Relaxed point defects in MgHg3Se4 (P-43m)

Each is one defect in a periodic cell, named by the atoms that it adds and removes. Nearby atoms may have rearranged, and its site needn't be the most stable one. Unless it was free, the lattice is the bulk crystal's, which may come from another functional.

One Se vacancy (Hg18Mg6Se23, charge +2), relaxed in r2SCAN+rVV10:
47
Lattice="-6.0891 -6.0891 6.0891 -6.0891 6.0891 6.0891 -6.0891 0 -12.1782" pbc="T T T"
Se -7.586 -1.491 -10.614
Se -7.596 1.406 -7.601
Hg -8.731 -2.689 -6.453
Mg -12.179 -0.013 -6.083
Mg -6.048 0.048 -6.058
Hg -9.152 2.961 -6.078
Se -7.51 -1.445 -4.551
Se -10.691 1.434 -4.612
Se -4.598 1.489 -4.57
Hg -12.149 2.964 -3.078
Hg -9.115 0.041 -3.027
Hg -3.04 -0.009 -3.038
Hg -12.538 -2.673 -2.658
Se -7.546 -4.542 -1.469
Se -16.718 -1.502 -1.501
Se -4.595 -1.472 -1.472
Se -13.666 1.404 -1.516
Se -7.572 1.525 -1.5
Se -10.751 4.579 -1.478
Se -10.636 -1.444 -1.423
Mg -6.125 -0.005 -0.04
Mg -12.129 0.055 0.049
Hg -9.12 3.043 0.027
Hg -9.133 -3.074 0.087
Se -13.665 -1.496 1.416
Se -7.576 -1.463 1.478
Se -10.63 1.474 1.514
Se -4.677 1.485 1.459
Se -7.571 4.631 1.478
Hg -6.096 -3.064 2.95
Hg -12.158 -3.024 3.037
Hg -3.177 0.015 2.991
Hg -12.071 3.024 3.033
Hg -6.107 3.062 3.034
Hg -9.091 -0.018 3.095
Hg -14.865 -0.375 3.407
Se -7.581 -4.545 4.586
Se -10.708 -1.459 4.605
Se -4.652 -1.524 4.598
Se -7.54 1.491 4.62
Mg -6.439 5.737 5.744
Hg -9.235 -3.087 6.068
Mg -12.175 0.02 6.095
Hg -9.103 3.059 6.067
Se -7.597 -1.525 7.517
Se -10.685 1.511 7.527
Hg -9.184 0.006 9.022

One Se vacancy (Hg18Mg6Se23, charge -2), loosely relaxed in r2SCAN+rVV10:
47
Lattice="-6.0891 -6.0891 6.0891 -6.0891 6.0891 6.0891 -6.0891 0 -12.1782" pbc="T T T"
Hg -9.178 -0.104 -8.756
Se -7.533 1.61 -7.648
Se -10.636 -1.723 -7.24
Mg -6.079 0.069 -6.21
Mg -12.219 -0.079 -5.984
Hg -9.051 3.03 -6.03
Hg -9.163 -3.543 -5.501
Se -7.518 -1.417 -4.675
Se -10.692 1.492 -4.595
Se -13.578 -1.562 -4.406
Hg -12.121 -4.194 -4.102
Hg -3.087 0.024 -3.1
Hg -6.128 3.043 -3.085
Hg -6.128 -2.992 -3.047
Hg -9.184 -0.12 -3.005
Hg -15.09 0.041 -2.965
Hg -12.092 3.129 -3.007
Se -10.835 -1.698 -1.723
Se -10.549 4.908 -1.742
Se -7.597 1.485 -1.486
Se -4.594 -1.459 -1.445
Se -13.566 1.573 -1.424
Se -16.805 -1.359 -1.334
Hg -9.188 3.225 -0.169
Hg -9.151 -2.903 -0.127
Mg -12.057 -0.088 -0.143
Mg -0.238 0.003 0.036
Mg -6.071 0.062 0.049
Se -10.68 -4.552 1.419
Se -10.683 1.559 1.378
Se -7.557 -1.46 1.509
Se -13.609 -1.394 1.471
Se -7.558 4.586 1.501
Se -1.618 -1.5 1.58
Se -4.563 1.443 1.619
Hg -15.267 0.617 2.498
Hg -9.179 0.083 3.004
Hg -6.062 -2.973 3.146
Hg -6 3.098 3.139
Se -7.693 -4.548 4.607
Se -10.698 -1.462 4.614
Se -13.635 1.499 4.621
Se -7.547 1.459 4.644
Mg -12.182 0.021 6.112
Hg -9.167 2.976 6.142
Hg -9.136 -2.922 6.252
Se -10.722 1.456 7.673

One Se vacancy (Hg18Mg6Se23, charge -1, atomic moments summing to 0.6 μB), relaxed in r2SCAN+rVV10:
47
Lattice="-6.0891 -6.0891 6.0891 -6.0891 6.0891 6.0891 -6.0891 0 -12.1782" pbc="T T T"
Se -7.642 -1.453 -10.598
Hg -9.183 -0.098 -8.804
Se -7.487 1.574 -7.683
Se -10.637 -1.715 -7.288
Mg -6.107 0.017 -6.176
Hg -9.049 3.033 -6.101
Mg -12.197 -0.079 -6.004
Hg -9.227 -3.524 -5.566
Se -7.578 -1.486 -4.657
Se -10.668 1.486 -4.614
Se -13.547 -1.618 -4.451
Hg -11.827 -3.894 -3.84
Hg -3.103 0.054 -3.078
Hg -6.095 -3.015 -3.044
Hg -9.186 -0.101 -2.985
Hg -15.095 -0.035 -2.979
Hg -12.093 3.091 -3.023
Se -10.848 -1.697 -1.711
Se -10.581 4.86 -1.704
Se -7.595 1.49 -1.496
Se -4.603 -1.457 -1.448
Se -16.811 -1.369 -1.35
Se -13.625 1.556 -1.425
Hg -9.152 -2.917 -0.111
Mg -12.093 -0.074 -0.13
Hg -9.154 3.208 -0.134
Mg -6.09 0.053 0.049
Mg -0.153 0.055 0.08
Se -10.719 -4.551 1.43
Se -10.678 1.542 1.378
Se -7.561 -1.487 1.51
Se -13.68 -1.362 1.468
Se -7.569 4.633 1.507
Se -4.583 1.447 1.62
Hg -15.379 0.535 2.542
Hg -12.225 -3.002 3.008
Hg -9.159 0.078 3.009
Hg -6.046 -3.027 3.109
Hg -6.054 3.096 3.119
Se -7.644 -4.553 4.645
Se -10.701 -1.455 4.612
Se -13.696 1.487 4.558
Se -7.55 1.463 4.656
Mg -12.201 0.044 6.081
Hg -9.145 3.028 6.137
Hg -9.171 -2.955 6.223
Se -10.676 1.443 7.636

One interstitial Se atom (Hg18Mg6Se25, charge -2), relaxed in r2SCAN+rVV10:
49
Lattice="-6.0891 -6.0891 6.0891 -6.0891 6.0891 6.0891 -6.0891 0 -12.1782" pbc="T T T"
Hg -8.651 -0.022 -8.963
Se -7.588 1.622 -7.301
Mg -12.093 -0.033 -6.15
Mg -6.007 -0.028 -6.138
Hg -9.83 -3.143 -5.928
Hg -9.008 3.641 -5.848
Se -10.35 1.39 -4.904
Se -7.62 -1.396 -4.719
Se -11.701 -4.492 -4.425
Hg -12.166 2.776 -3.774
Hg -5.902 2.302 -3.213
Hg -9.003 0.009 -2.988
Hg -3.056 -0.323 -2.901
Hg -12.515 -2.618 -2.757
Hg -15.151 0.353 -2.646
Se -13.266 1.75 -1.689
Se -4.846 -1.632 -1.584
Se -10.838 4.443 -1.637
Se -16.778 -1.415 -1.476
Se -10.647 -1.35 -1.404
Se -7.489 1.461 -1.325
Hg -8.952 -2.901 -0.085
Mg -0.181 0.041 -0.131
Hg -9.068 3.311 -0.069
Mg -5.933 -0.01 0.083
Mg -12.197 0.114 0.121
Se -14.447 1.045 1.061
Se -10.305 -4.868 1.279
Se -7.576 -1.32 1.546
Se -4.298 1.371 1.525
Se -10.518 1.6 1.462
Se -7.393 4.53 1.577
Se -13.164 -1.757 1.736
Hg -12.605 2.737 2.715
Hg -6.154 -3.074 2.88
Hg -15.715 0.045 3.006
Hg -5.895 2.808 2.997
Hg -9.312 0.024 3.206
Se -7.692 -4.572 4.454
Se -4.583 -1.506 4.463
Se -10.754 -1.66 4.561
Se -7.532 1.492 4.623
Se -13.65 1.381 4.716
Hg -9.358 2.967 5.962
Hg -8.988 -2.917 6.143
Mg -12.093 -0.086 6.083
Se -7.696 4.541 7.366
Se -7.685 -1.168 7.599
Se -10.672 1.388 7.618

One interstitial Hg atom (Hg19Mg6Se24, charge +2), relaxed in r2SCAN+rVV10:
49
Lattice="-6.0891 -6.0891 6.0891 -6.0891 6.0891 6.0891 -6.0891 0 -12.1782" pbc="T T T"
Se -7.557 1.429 -7.638
Hg -9.127 -2.883 -6.093
Mg -12.167 0.01 -6.094
Mg -6.098 0.01 -6.086
Hg -9.124 2.848 -6.107
Se -7.524 -1.485 -4.589
Se -10.703 1.442 -4.561
Se -4.589 1.487 -4.649
Se -10.766 -4.564 -4.537
Hg -12.055 3.233 -3.225
Hg -9.076 -0.022 -3.052
Hg -3.084 0.001 -3.034
Hg -12.305 -2.843 -2.863
Hg -5.881 2.875 -2.868
Se -13.593 1.516 -1.554
Se -10.613 -1.472 -1.458
Se -4.623 -1.461 -1.483
Se -7.591 1.487 -1.468
Se -10.716 4.562 -1.427
Hg -9.072 -3.057 0.022
Hg -15.223 0 0.011
Mg -12.079 0.01 0.004
Mg -6.091 0.011 0.001
Mg -0.099 0.017 -0.002
Hg -9.096 3.038 0.049
Se -13.589 -1.548 1.523
Se -7.556 -1.467 1.479
Se -1.56 -1.477 1.454
Se -10.658 1.489 1.5
Se -4.584 1.491 1.458
Se -7.585 4.663 1.485
Hg -6.286 2.879 2.868
Hg -6.147 -3.05 3.041
Hg -9.096 -0.004 3.025
Hg -3.113 -0.032 3.033
Hg -12.112 3.04 3.04
Hg -15.211 -0.027 3.24
Se -7.606 -4.601 4.581
Se -4.652 -1.488 4.588
Se -10.681 -1.425 4.606
Se -13.618 1.515 4.598
Se -7.583 1.481 4.638
Se -4.674 4.552 4.564
Hg -9.157 -3.047 6.033
Hg -9.182 3.037 6.044
Mg -12.18 0.016 6.089
Se -7.555 -1.516 7.517
Se -10.735 1.524 7.563
Hg -9.157 -0.017 8.934

One interstitial Hg atom (Hg19Mg6Se24, charge +1, atomic moments summing to 0.7 μB), relaxed in r2SCAN+rVV10:
49
Lattice="-6.0891 -6.0891 6.0891 -6.0891 6.0891 6.0891 -6.0891 0 -12.1782" pbc="T T T"
Se -7.571 1.446 -7.6
Hg -9.129 -2.947 -6.096
Mg -12.174 0.012 -6.091
Mg -6.094 0.01 -6.086
Hg -9.125 2.927 -6.102
Se -7.54 -1.487 -4.599
Se -10.69 1.458 -4.592
Se -4.571 1.454 -4.632
Se -10.811 -4.485 -4.488
Hg -12.091 3.217 -3.211
Hg -9.099 -0.017 -3.061
Hg -3.04 -0.025 -3.041
Hg -12.267 -2.86 -2.876
Hg -5.921 2.888 -2.89
Se -13.549 1.59 -1.604
Se -4.608 -1.474 -1.487
Se -7.591 1.451 -1.453
Se -10.699 4.62 -1.473
Se -10.634 -1.432 -1.423
Hg -9.1 -3.065 0.014
Hg -15.226 -0.012 0.009
Mg -12.148 0.025 0.018
Mg -6.09 -0.021 0.001
Hg -9.135 3.041 -0.012
Se -1.54 -1.439 1.422
Se -4.58 1.454 1.442
Se -7.594 4.626 1.443
Se -7.574 -1.478 1.484
Se -10.672 1.489 1.486
Se -13.524 -1.61 1.589
Hg -6.243 2.887 2.886
Hg -6.14 -3.042 3.047
Hg -9.143 -0.028 3.033
Hg -3.086 -0.025 3.048
Hg -12.118 3.046 3.031
Hg -15.186 -0.001 3.146
Se -4.739 4.488 4.499
Se -7.589 -4.603 4.591
Se -10.672 -1.46 4.649
Se -4.64 -1.486 4.598
Se -7.602 1.449 4.621
Se -13.619 1.517 4.597
Mg -6.121 -6.058 6.076
Hg -9.117 -3.049 6.085
Mg -12.18 0.012 6.09
Hg -9.156 3.029 6.053
Se -7.571 -1.466 7.558
Se -10.732 1.524 7.567
Hg -9.178 0.001 9.022

Se in place of one Mg atom (Hg18Mg5Se25, charge +2), relaxed in r2SCAN+rVV10:
48
Lattice="-6.0891 -6.0891 6.0891 -6.0891 6.0891 6.0891 -6.0891 0 -12.1782" pbc="T T T"
Se -6.107 -0.002 -12.157
Se -10.671 -1.493 -7.561
Se -7.576 1.479 -7.57
Hg -9.069 -3.041 -6.128
Mg -6.117 0.013 -6.039
Hg -9.077 3.017 -6.012
Se -10.681 -4.612 -4.57
Se -7.594 -1.499 -4.585
Se -10.69 1.465 -4.629
Se -4.61 1.509 -4.603
Se -13.65 4.596 -4.605
Hg -3.113 -0.078 -3.125
Hg -12.237 -2.992 -2.992
Hg -9.119 0.006 -3.029
Hg -12.02 2.994 -2.983
Se -16.754 -1.499 -1.505
Se -10.683 -1.486 -1.497
Se -4.638 -1.444 -1.473
Se -13.647 1.485 -1.518
Se -7.578 1.499 -1.488
Se -10.71 4.639 -1.437
Hg -9.134 -3.045 -0.009
Mg -12.151 0.015 -0.018
Mg -6.139 0.008 0.022
Hg -9.128 3.028 0.004
Se -7.558 4.637 1.449
Se -13.634 -1.463 1.466
Se -7.592 -1.502 1.504
Se -10.693 1.498 1.482
Se -4.632 1.488 1.496
Hg -6.014 -2.989 2.998
Hg -9.156 0.001 3.023
Hg -12.168 3.04 3.041
Hg -6.188 3.039 3.008
Hg -12.175 -3.042 3.056
Hg -15.152 -0.104 3.117
Hg -3.092 0.072 3.074
Se -7.593 -4.602 4.57
Se -10.681 -1.483 4.597
Se -13.666 1.504 4.591
Se -7.56 1.464 4.599
Hg -9.178 3.017 5.947
Hg -9.193 -3.038 6.12
Mg -12.165 0.023 6.051
Mg -6.093 -0.014 6.086
Se -10.679 1.507 7.547
Se -7.583 -1.503 7.556
Hg -9.099 0.063 9.066

Se in place of one Mg atom (Hg18Mg5Se25, charge -2), loosely relaxed in r2SCAN+rVV10:
48
Lattice="-6.0891 -6.0891 6.0891 -6.0891 6.0891 6.0891 -6.0891 0 -12.1782" pbc="T T T"
Hg -8.85 -0.109 -9.272
Se -7.44 1.444 -7.592
Se -10.505 -1.331 -7.521
Se -10.867 4.59 -7.351
Hg -9.145 2.978 -6.296
Mg -12.177 0.015 -6.083
Mg -6.016 -0.024 -6.05
Hg -9.216 -3.148 -5.944
Se -10.862 -4.805 -4.818
Se -13.5 4.523 -4.76
Se -7.561 -1.523 -4.621
Se -10.597 1.4 -4.605
Se -13.57 -1.389 -4.421
Se -4.473 1.237 -4.438
Hg -11.932 -3.177 -3.124
Hg -12.222 2.928 -3.145
Hg -9.09 -0.083 -2.98
Hg -2.845 -0.674 -2.729
Hg -15.302 -0.19 -2.746
Se -7.526 1.522 -1.558
Se -7.77 -4.633 -1.511
Se -10.744 4.554 -1.535
Se -10.686 -1.537 -1.43
Se -13.673 1.485 -1.439
Se -4.8 -1.769 -1.347
Se -1.425 0.513 -0.888
Mg -6.032 0.091 -0.072
Hg -9.182 3.01 -0.086
Mg -12.215 -0.038 -0.001
Hg -9.204 -3.12 0.189
Se -13.674 -1.558 1.444
Se -7.552 -1.365 1.363
Se -4.429 1.472 1.415
Se -7.504 4.415 1.433
Se -10.685 1.422 1.452
Hg -12.05 -3.073 2.911
Hg -15.347 -0.022 2.883
Hg -12.272 2.873 2.986
Hg -5.836 -2.817 3.055
Hg -9.099 -0.072 3.075
Hg -5.814 2.943 3.089
Se -8.139 -3.601 4.015
Se -10.915 -1.29 4.599
Se -7.569 1.477 4.601
Hg -9.218 -2.606 6.246
Mg -12.368 0.118 6.15
Hg -9.138 2.898 6.316
Se -10.748 1.359 7.729

Se in place of one Mg atom (Hg18Mg5Se25, charge +1, atomic moments summing to 0.7 μB), relaxed in r2SCAN+rVV10:
48
Lattice="-6.0891 -6.0891 6.0891 -6.0891 6.0891 6.0891 -6.0891 0 -12.1782" pbc="T T T"
Se -6.412 0.305 -11.798
Hg -9.189 0.01 -9.073
Se -7.577 1.479 -7.579
Hg -9.075 -3.067 -6.187
Hg -9.169 3.093 -6.181
Mg -6.127 0.006 -6.059
Se -10.65 1.473 -4.651
Se -7.596 -1.517 -4.61
Se -4.618 1.499 -4.626
Se -10.616 -4.57 -4.484
Se -13.703 4.514 -4.51
Hg -3.09 -0.094 -3.17
Hg -9.111 -0.002 -3.054
Hg -12.203 -2.979 -2.974
Hg -6.072 -3.032 -3.046
Hg -12.01 2.945 -2.979
Se -10.688 -1.435 -1.467
Se -4.612 -1.448 -1.48
Se -13.658 1.441 -1.538
Se -7.564 1.487 -1.499
Se -10.705 4.625 -1.442
Hg -9.145 -3.033 -0.017
Mg -12.177 0.032 0.021
Mg -6.114 0.01 0.011
Hg -9.118 3.022 -0.004
Se -13.645 -1.516 1.44
Se -7.529 4.593 1.444
Se -7.586 -1.485 1.481
Se -10.684 1.5 1.493
Se -4.578 1.464 1.466
Hg -6.001 -3.016 2.943
Hg -12.161 -3.039 3.049
Hg -9.141 -0.005 3.043
Hg -6.004 3.079 3.02
Hg -15.099 -0.143 3.118
Se -7.627 -4.563 4.47
Se -7.509 1.475 4.547
Se -10.712 -1.453 4.603
Se -4.64 -1.505 4.641
Se -13.661 1.513 4.6
Hg -9.136 2.986 5.916
Hg -9.164 -3.053 6.037
Mg -12.174 0.047 6.085
Mg -6.112 0.006 6.113
Se -7.576 -1.529 7.543
Se -10.622 1.488 7.542
Hg -9.153 -0.095 9.113
Se -10.743 -1.426 10.71

Se in place of one Mg atom (Hg18Mg5Se25, charge -1, atomic moments summing to 0.7 μB), loosely relaxed in r2SCAN+rVV10:
48
Lattice="-6.0891 -6.0891 6.0891 -6.0891 6.0891 6.0891 -6.0891 0 -12.1782" pbc="T T T"
Hg -8.882 -0.088 -9.2
Se -7.509 1.51 -7.576
Se -10.55 -1.373 -7.51
Se -10.828 4.57 -7.392
Mg -6.08 -0.001 -6.082
Hg -9.145 2.985 -6.088
Hg -9.236 -3.167 -5.922
Se -10.862 -4.803 -4.761
Se -7.589 -1.509 -4.633
Se -10.684 1.413 -4.571
Se -4.506 1.22 -4.474
Se -13.598 -1.398 -4.442
Hg -11.96 -3.149 -3.109
Hg -12.218 3.014 -3.081
Hg -9.12 -0.081 -2.996
Hg -2.891 -0.692 -2.848
Hg -15.306 -0.125 -2.787
Se -7.559 1.521 -1.565
Se -10.727 4.611 -1.524
Se -10.685 -1.536 -1.421
Se -13.683 1.507 -1.446
Se -4.731 -1.693 -1.341
Se -1.051 0.334 -1.06
Mg -6.085 0.086 -0.07
Hg -9.212 3.005 -0.093
Mg -12.214 -0.022 -0.011
Hg -9.23 -3.188 0.13
Se -7.601 -1.404 1.357
Se -4.472 1.417 1.434
Se -7.469 4.41 1.387
Se -13.656 -1.515 1.488
Se -10.697 1.442 1.463
Hg -12.058 -3.109 2.909
Hg -15.305 0.055 2.933
Hg -5.903 -2.718 2.987
Hg -12.239 2.966 2.984
Hg -9.108 -0.037 3.069
Hg -5.854 2.941 3.078
Se -8.129 -3.825 4.048
Se -10.814 -1.396 4.597
Se -13.753 1.475 4.585
Se -7.59 1.5 4.602
Mg -6.12 0.014 6.08
Mg -12.269 0.072 6.107
Hg -9.189 -2.741 6.284
Hg -9.12 2.909 6.353
Se -7.436 4.592 7.427
Se -10.773 1.402 7.731

Mg in place of one Se atom (Hg18Mg7Se23, charge +2), loosely relaxed in r2SCAN+rVV10:
48
Lattice="-6.0891 -6.0891 6.0891 -6.0891 6.0891 6.0891 -6.0891 0 -12.1782" pbc="T T T"
Se -7.725 1.344 -7.497
Se -10.506 -1.705 -7.338
Mg -6.055 -0.112 -6.187
Mg -12.151 -0.147 -6.114
Hg -9.287 2.983 -5.992
Hg -9.384 -3.662 -5.831
Se -7.55 -1.624 -4.613
Se -10.905 1.497 -4.573
Se -4.816 1.473 -4.576
Se -13.65 4.538 -4.55
Hg -9.027 0.278 -3.308
Hg -3.143 0.034 -3.128
Mg -8.987 -2.999 -3.001
Hg -12.161 3.153 -2.751
Hg -12.666 -2.835 -2.676
Se -10.511 4.903 -1.78
Se -10.54 -1.614 -1.589
Se -16.729 -1.46 -1.529
Se -13.655 1.406 -1.497
Se -7.586 1.491 -1.509
Se -4.476 -1.505 -1.407
Hg -9.138 3.24 -0.19
Mg -12.105 -0.096 -0.092
Mg -6.129 -0.073 -0.066
Hg -9.011 -3.312 0.35
Se -10.632 1.509 1.297
Se -13.702 -1.48 1.373
Se -7.547 -1.516 1.513
Se -4.727 1.386 1.532
Se -7.605 4.639 1.464
Hg -15.523 0.393 2.167
Hg -3.155 -0.133 3.008
Hg -9.154 0.062 2.967
Hg -6.127 3.089 3.047
Hg -12.275 -2.86 3.129
Hg -5.984 -2.927 3.144
Hg -11.823 2.961 3.117
Se -7.63 -4.558 4.523
Se -13.713 1.461 4.477
Se -10.647 -1.441 4.607
Se -7.512 1.399 4.584
Mg -6.461 5.768 5.736
Mg -12.215 -0.003 6.038
Hg -9.282 -3.215 6.1
Hg -9.044 2.874 6.151
Se -7.637 -1.586 7.511
Se -10.795 1.505 7.56
Hg -9.135 0.076 8.986

Mg in place of one Se atom (Hg18Mg7Se23, charge +4), loosely relaxed in r2SCAN+rVV10:
48
Lattice="-6.0891 -6.0891 6.0891 -6.0891 6.0891 6.0891 -6.0891 0 -12.1782" pbc="T T T"
Se -7.66 1.331 -7.646
Hg -8.811 -2.851 -6.642
Hg -9.181 2.942 -6.192
Mg -6.119 -0.01 -6.128
Se -10.823 1.49 -4.743
Se -7.635 -1.569 -4.599
Se -4.736 1.336 -4.515
Hg -9.211 0.395 -3.122
Hg -12.223 2.999 -3.113
Hg -3.019 -0.055 -3
Hg -12.692 -2.755 -2.759
Mg -8.779 -2.673 -2.693
Se -13.677 1.301 -1.645
Se -10.663 -1.549 -1.528
Se -4.589 -1.523 -1.454
Se -7.549 1.508 -1.543
Se -10.796 4.473 -1.436
Mg -6.167 -0.066 -0.085
Mg -12.205 0.011 -0.017
Hg -9.09 2.967 0.036
Hg -9.195 -3.199 0.411
Se -13.71 -1.543 1.348
Se -10.59 1.303 1.418
Se -4.774 1.451 1.416
Se -7.625 4.628 1.431
Se -7.612 -1.484 1.463
Se -1.543 -1.471 1.535
Hg -6.091 -3.083 2.926
Hg -3.274 -0.012 2.919
Hg -11.742 2.984 2.929
Hg -12.169 -2.971 2.983
Hg -6.114 3.101 2.98
Hg -9.082 -0.081 3.182
Hg -14.985 -0.544 3.338
Se -7.605 -4.543 4.543
Se -13.737 1.513 4.503
Se -10.758 -1.49 4.601
Se -4.685 -1.544 4.572
Se -7.526 1.486 4.557
Mg -6.467 5.754 5.725
Hg -9.298 -3.182 6.037
Mg -6.17 -0.079 6.046
Mg -12.221 -0.004 6.061
Hg -9.037 2.991 6.074
Se -10.747 1.517 7.443
Se -7.692 -1.56 7.454
Hg -9.313 -0.042 8.921
Se -10.674 -1.499 10.646

Mg in place of one Se atom (Hg18Mg7Se23, charge -2), relaxed in r2SCAN+rVV10:
48
Lattice="-6.0891 -6.0891 6.0891 -6.0891 6.0891 6.0891 -6.0891 0 -12.1782" pbc="T T T"
Hg -9.173 -0.054 -8.789
Se -7.587 1.557 -7.441
Se -10.68 -1.569 -7.225
Mg -6.228 -0.099 -6.062
Hg -9.088 3.168 -5.947
Se -7.783 -1.662 -4.652
Se -4.714 1.527 -4.676
Se -10.66 1.511 -4.55
Se -13.369 -1.613 -4.495
Mg -10.313 -2.591 -4.34
Hg -12.362 -4.604 -3.875
Hg -3.156 -0.001 -3.193
Hg -14.88 -0.013 -3.039
Hg -8.938 0.118 -2.956
Hg -12.026 3.19 -2.97
Se -10.652 -1.656 -1.772
Se -10.594 4.902 -1.569
Se -4.66 -1.501 -1.545
Se -13.462 1.555 -1.445
Se -7.488 1.611 -1.4
Hg -16.087 1.465 -0.308
Mg -12.075 -0.155 -0.163
Hg -9.093 -3.074 -0.129
Hg -9.311 3.171 -0.084
Mg -6.059 -0.011 0.024
Se -10.697 1.435 1.415
Se -7.545 -1.517 1.506
Se -1.561 -1.484 1.531
Se -13.69 -1.246 1.545
Se -4.499 1.375 1.536
Se -7.574 4.541 1.502
Hg -15.426 1.002 2.654
Hg -12.205 -2.872 2.969
Hg -9.141 0.002 3.031
Hg -12.298 2.95 3.028
Hg -6.025 2.964 3.013
Hg -6.028 -2.983 3.202
Se -7.701 -4.629 4.504
Se -7.621 1.529 4.621
Se -10.615 -1.506 4.698
Se -13.5 1.377 4.767
Mg -6.245 6.024 5.945
Mg -6.154 0.093 6.127
Hg -9.231 3.068 6.136
Hg -8.989 -3.02 6.22
Mg -12.051 -0.044 6.265
Se -10.603 1.457 7.76
Se -10.673 -1.503 10.633

Mg in place of one Se atom (Hg18Mg7Se23, charge +1, atomic moments summing to 0.6 μB), loosely relaxed in r2SCAN+rVV10:
48
Lattice="-6.0891 -6.0891 6.0891 -6.0891 6.0891 6.0891 -6.0891 0 -12.1782" pbc="T T T"
Se -7.696 1.366 -7.482
Se -10.494 -1.686 -7.391
Mg -12.084 -0.11 -6.155
Mg -6.096 -0.113 -6.099
Hg -9.29 3.033 -6.007
Hg -10.091 -4.163 -5.935
Se -7.705 -1.724 -4.736
Se -10.853 1.495 -4.557
Se -13.567 4.642 -4.624
Se -4.761 1.447 -4.547
Hg -8.959 0.198 -3.33
Mg -9.086 -3.117 -3.087
Hg -3.019 0.025 -3.104
Hg -15.109 0.109 -3.14
Hg -12.286 3.103 -2.824
Hg -12.68 -2.817 -2.699
Se -10.544 -1.603 -1.604
Se -10.61 4.736 -1.611
Se -4.492 -1.483 -1.467
Se -7.545 1.483 -1.542
Se -13.725 1.484 -1.372
Mg -12.146 -0.066 -0.105
Mg -6.086 -0.041 -0.066
Hg -9.144 3.08 -0.122
Hg -9.06 -3.264 0.268
Se -13.725 -1.434 1.4
Se -10.659 1.451 1.372
Se -7.578 4.625 1.4
Se -7.578 -1.467 1.468
Se -4.664 1.397 1.528
Hg -15.586 0.285 2.549
Hg -3.118 -0.169 3.031
Hg -9.126 0.057 3.044
Hg -11.942 3.134 2.967
Hg -6.116 3.106 3.009
Hg -12.259 -2.852 3.058
Hg -5.989 -2.858 3.067
Se -7.546 -4.553 4.506
Se -13.624 1.545 4.526
Se -10.646 -1.469 4.618
Se -7.487 1.446 4.593
Hg -9.224 -3.237 6.066
Mg -12.143 0.033 6.06
Hg -9.027 2.981 6.115
Se -7.6 -1.554 7.472
Se -10.705 1.531 7.569
Se -10.629 -1.461 10.599
Mg -12.212 -0.036 11.995

Mg in place of one Se atom (Hg18Mg7Se23, charge -1, atomic moments summing to 0.6 μB), loosely relaxed in r2SCAN+rVV10:
48
Lattice="-6.0891 -6.0891 6.0891 -6.0891 6.0891 6.0891 -6.0891 0 -12.1782" pbc="T T T"
Hg -9.12 -0.063 -8.81
Se -7.586 1.538 -7.411
Se -10.757 -1.533 -7.306
Mg -12.164 -6.025 -6.082
Mg -6.281 -0.114 -5.984
Hg -9.146 3.077 -5.936
Se -7.916 -1.692 -4.701
Se -4.649 1.452 -4.659
Mg -10.7 -2.101 -4.583
Se -13.406 -1.501 -4.604
Se -10.687 1.404 -4.577
Hg -12.112 -4.512 -3.639
Hg -6.252 -3.085 -3.149
Hg -3.073 -0.037 -3.109
Hg -12.077 3.107 -3.092
Hg -14.925 -0.004 -2.994
Hg -8.918 0.03 -2.875
Se -10.72 -1.704 -1.82
Se -4.712 -1.482 -1.568
Se -16.717 -1.417 -1.467
Se -13.472 1.552 -1.465
Se -10.715 4.728 -1.467
Se -7.485 1.598 -1.411
Mg -12.059 -0.156 -0.208
Hg -9.15 -3.069 -0.132
Hg -9.247 3.092 0.001
Mg -6.054 0.016 0.051
Hg -15.741 1.558 0.167
Se -10.737 1.414 1.423
Se -7.54 4.61 1.445
Se -7.582 -1.516 1.469
Se -13.599 -1.393 1.484
Se -1.516 -1.418 1.512
Se -4.496 1.412 1.574
Hg -15.412 0.3 2.842
Hg -12.094 -2.953 2.988
Hg -9.153 -0.016 3.036
Hg -5.971 3.111 2.994
Hg -6.05 -3.01 3.106
Se -7.672 1.673 4.498
Se -7.584 -4.646 4.568
Se -13.605 1.415 4.635
Se -10.605 -1.509 4.702
Mg -6.251 0.199 5.954
Hg -9.239 3.152 6.122
Hg -8.983 -3.077 6.197
Mg -12.075 0.038 6.154
Se -10.589 1.475 7.692

Hg in place of one Se atom (Hg19Mg6Se23, charge -2), relaxed in r2SCAN+rVV10:
48
Lattice="-6.0891 -6.0891 6.0891 -6.0891 6.0891 6.0891 -6.0891 0 -12.1782" pbc="T T T"
Se -7.586 -1.411 -10.628
Se -10.545 -1.646 -7.357
Se -7.823 1.451 -7.331
Mg -6.177 -0.093 -6.078
Hg -9.16 3.244 -5.899
Hg -9.001 -4.004 -5.621
Hg -11.867 -3.918 -5.214
Se -7.581 -1.636 -4.653
Se -10.726 1.498 -4.618
Se -13.519 -1.575 -4.523
Hg -3.175 -0.018 -3.38
Hg -9.14 -0.113 -3.188
Hg -6.156 3.022 -3.158
Hg -15.055 0.051 -3.133
Hg -6.073 -2.975 -2.951
Hg -12.003 3.188 -3.001
Hg -11.546 -4.064 -2.377
Se -7.552 1.403 -1.559
Se -13.471 1.49 -1.592
Se -10.705 -1.475 -1.508
Se -4.493 -1.425 -1.48
Se -10.546 4.761 -1.501
Hg -9.194 2.956 -0.163
Hg -8.967 -2.826 -0.065
Mg -12.143 -0.027 0.003
Mg -6.024 0.038 -0.018
Se -10.746 -4.503 1.274
Se -7.561 4.506 1.411
Se -10.703 1.512 1.497
Se -4.54 1.521 1.454
Se -7.436 -1.412 1.565
Se -13.712 -1.288 1.632
Hg -15.41 0.674 2.828
Hg -9.135 0.039 3.033
Hg -6.012 3.065 3.046
Hg -5.96 -3.016 3.193
Hg -3.208 -0.016 3.181
Se -7.797 -4.598 4.361
Se -10.717 -1.484 4.558
Se -7.518 1.489 4.611
Se -13.545 1.515 4.726
Mg -6.44 5.939 5.762
Hg -9.064 -2.893 6.083
Mg -6.073 -0.072 6.074
Mg -12.127 -0.03 6.136
Hg -9.063 3.051 6.139
Se -10.667 1.494 7.59
Se -10.667 -1.382 10.668
